Relaxed structures: R-3m RbLuS2(0001) on P63/mmc MoSe2(0001)

6 cells of RbLuS2(0001) on 8 of MoSe2(0001), with [1-100] along [11-20]; the film is strained by −3.2% and −3.2% in the plane and +2.3% along its normal. The learned potential PET-MAD placed the film on the substrate, for up to three pairs of terminations. DFT then relaxed up to 6 Å on each side of the interface, with the rest of the substrate held and the rest of the film rigid, and the same atoms of each slab alone.

The interface (18 Lu, 32 Mo, 18 Rb, 36 S and 64 Se atoms), relaxed in r2SCAN+rVV10:
168
Lattice="6.6199 0 0 0 11.466 0 0 0 64" pbc="T T F"
Se 1.66 0.955 7.534
Se 4.97 0.955 7.534
Se 0.005 3.822 7.534
Se 3.315 3.822 7.534
Se 1.66 6.688 7.534
Se 4.97 6.688 7.534
Se 0.005 9.555 7.534
Se 3.315 9.555 7.534
Mo 0.003 1.91 9.188
Mo 3.313 1.91 9.188
Mo 1.658 4.777 9.188
Mo 4.968 4.777 9.188
Mo 0.003 7.643 9.188
Mo 3.313 7.643 9.188
Mo 1.658 10.51 9.188
Mo 4.968 10.51 9.188
Se 1.657 0.954 10.837
Se 4.967 0.954 10.837
Se 0.002 3.82 10.837
Se 3.312 3.82 10.837
Se 1.657 6.687 10.837
Se 4.967 6.687 10.837
Se 0.002 9.553 10.837
Se 3.312 9.553 10.837
Se 0 1.911 14.122
Se 3.31 1.911 14.122
Se 1.655 4.777 14.122
Se 4.965 4.777 14.122
Se 0 7.644 14.122
Se 3.31 7.644 14.122
Se 1.655 10.51 14.122
Se 4.965 10.51 14.122
Mo 1.655 0.956 15.781
Mo 4.965 0.956 15.781
Mo 0 3.822 15.781
Mo 3.31 3.822 15.781
Mo 1.655 6.688 15.781
Mo 4.965 6.688 15.781
Mo 0 9.555 15.781
Mo 3.31 9.555 15.781
Se 0 1.911 17.441
Se 3.31 1.911 17.441
Se 1.655 4.777 17.441
Se 4.965 4.777 17.441
Se 0 7.644 17.441
Se 3.31 7.644 17.441
Se 1.655 10.51 17.441
Se 4.965 10.51 17.441
Se 1.655 0.956 20.685
Se 4.965 0.956 20.685
Se 0 3.822 20.685
Se 3.31 3.822 20.685
Se 1.655 6.688 20.685
Se 4.965 6.688 20.685
Se 0 9.555 20.685
Se 3.31 9.555 20.685
Mo 0 1.911 22.344
Mo 3.31 1.911 22.344
Mo 1.655 4.777 22.344
Mo 4.965 4.777 22.344
Mo 0 7.644 22.344
Mo 3.31 7.644 22.344
Mo 1.655 10.51 22.344
Mo 4.965 10.51 22.344
Se 1.655 0.956 24.003
Se 4.965 0.956 24.003
Se 0 3.822 24.003
Se 3.31 3.822 24.003
Se 1.655 6.688 24.003
Se 4.965 6.688 24.003
Se 0 9.555 24.003
Se 3.31 9.555 24.003
Se 0.006 1.91 27.229
Se 3.324 1.909 27.226
Se 1.672 4.783 27.235
Se 4.978 4.789 27.228
Se 3.324 7.647 27.246
Se 1.669 10.506 27.247
Se 4.979 10.501 27.242
Se 0.011 7.647 27.25
Mo 4.969 0.949 28.892
Mo 1.67 0.966 28.888
Mo 0.005 3.826 28.884
Mo 3.336 3.817 28.886
Mo 1.672 6.693 28.902
Mo 4.974 6.686 28.907
Mo 0.01 9.557 28.91
Mo 3.33 9.553 28.909
Se 0 1.916 30.528
Se 3.325 1.914 30.547
Se 1.676 4.761 30.525
Se 1.673 10.53 30.545
Se 4.98 4.772 30.555
Se 0.012 7.639 30.56
Se 3.322 7.642 30.568
Se 4.978 10.516 30.566
Rb 1.242 1.688 33.776
Rb 1.003 5.554 33.814
Rb 1.031 9.316 33.792
S 5.502 1.696 35.941
S 2.193 3.621 35.978
S 5.469 5.524 35.995
S 2.182 7.429 35.992
S 5.476 9.331 35.984
S 2.197 11.235 35.979
Lu 3.31 1.695 37.425
Lu 6.581 3.602 37.437
Lu 6.583 11.253 37.434
Lu 3.292 5.52 37.455
Lu 6.577 7.429 37.462
Lu 3.296 9.336 37.452
S 1.09 1.694 38.937
S 4.385 3.599 38.952
S 1.076 5.511 38.958
S 4.379 7.429 38.97
S 1.079 9.345 38.956
S 4.387 11.257 38.95
Rb 5.49 1.695 41.326
Rb 2.18 3.606 41.326
Rb 5.49 5.517 41.326
Rb 2.18 7.428 41.326
Rb 5.49 9.339 41.326
Rb 2.18 11.25 41.326
S 3.284 1.695 43.723
S 6.594 3.606 43.723
S 3.284 5.517 43.723
S 6.594 7.428 43.723
S 3.284 9.339 43.723
S 6.594 11.25 43.723
Lu 1.078 1.695 45.214
Lu 4.388 3.606 45.214
Lu 1.078 5.517 45.214
Lu 4.388 7.428 45.214
Lu 1.078 9.339 45.214
Lu 4.388 11.25 45.214
S 5.491 1.695 46.704
S 2.181 3.606 46.704
S 5.491 5.517 46.704
S 2.181 7.428 46.704
S 5.491 9.339 46.704
S 2.181 11.25 46.704
Rb 3.284 1.695 49.099
Rb 6.594 3.606 49.099
Rb 3.284 5.517 49.099
Rb 6.594 7.428 49.099
Rb 3.284 9.339 49.099
Rb 6.594 11.25 49.099
S 1.072 1.694 51.44
S 4.389 3.605 51.433
S 1.072 5.516 51.44
S 4.389 7.427 51.433
S 1.072 9.338 51.44
S 4.389 11.249 51.433
Lu 5.474 1.69 52.943
Lu 2.191 3.603 52.944
Lu 5.474 5.512 52.943
Lu 2.191 7.425 52.944
Lu 5.474 9.334 52.943
Lu 2.191 11.247 52.944
S 3.296 1.693 54.439
S 6.579 3.604 54.435
S 3.296 5.516 54.439
S 6.579 7.426 54.435
S 3.296 9.338 54.439
S 6.579 11.248 54.435
Rb 1.083 1.692 56.545
Rb 1.083 5.514 56.545
Rb 1.083 9.336 56.545

The strained slab of R-3m RbLuS2(0001) alone (18 Lu, 18 Rb and 36 S atoms), relaxed in r2SCAN+rVV10:
72
Lattice="6.6199 0 0 0 11.466 0 0 0 35.84" pbc="T T F"
Rb 1.083 1.696 6.629
Rb 1.082 5.517 6.629
Rb 1.083 9.34 6.629
S 5.482 1.696 8.673
S 2.204 3.607 8.685
S 5.481 5.518 8.673
S 2.204 7.429 8.684
S 5.482 9.34 8.673
S 2.205 11.251 8.684
Lu 3.31 1.696 10.171
Lu 6.584 3.607 10.166
Lu 3.31 5.518 10.171
Lu 6.584 7.429 10.165
Lu 3.31 9.34 10.171
Lu 6.584 11.251 10.165
S 1.089 1.696 11.647
S 1.089 5.518 11.647
S 1.09 9.34 11.647
S 4.391 3.607 11.659
S 4.391 7.429 11.659
S 4.392 11.251 11.659
Rb 5.502 1.696 14.034
Rb 2.192 3.607 14.034
Rb 5.502 5.518 14.034
Rb 2.192 7.429 14.034
Rb 5.502 9.34 14.034
Rb 2.192 11.252 14.034
S 3.296 1.697 16.431
S 6.605 3.608 16.431
S 3.296 5.519 16.431
S 6.605 7.43 16.431
S 3.296 9.341 16.431
S 6.605 11.252 16.431
Lu 1.089 1.697 17.921
Lu 4.399 3.608 17.921
Lu 1.089 5.519 17.921
Lu 4.399 7.43 17.921
Lu 1.089 9.341 17.921
Lu 4.399 11.252 17.921
S 5.502 1.697 19.411
S 2.192 3.608 19.411
S 5.502 5.519 19.411
S 2.192 7.43 19.411
S 5.502 9.341 19.411
S 2.192 11.252 19.411
Rb 3.295 1.696 21.806
Rb 6.605 3.607 21.806
Rb 3.295 5.518 21.806
Rb 6.605 7.429 21.806
Rb 3.295 9.34 21.806
Rb 6.605 11.252 21.806
S 1.084 1.696 24.147
S 4.401 3.606 24.14
S 1.084 5.518 24.147
S 4.401 7.428 24.14
S 1.084 9.34 24.147
S 4.401 11.25 24.14
Lu 5.485 1.692 25.65
Lu 2.203 3.605 25.651
Lu 5.485 5.514 25.65
Lu 2.203 7.427 25.651
Lu 5.485 9.336 25.65
Lu 2.203 11.249 25.651
S 3.308 1.695 27.147
S 6.59 3.605 27.142
S 3.308 5.517 27.147
S 6.59 7.427 27.142
S 3.308 9.339 27.147
S 6.59 11.249 27.142
Rb 1.095 1.694 29.252
Rb 1.095 5.516 29.252
Rb 1.095 9.338 29.252
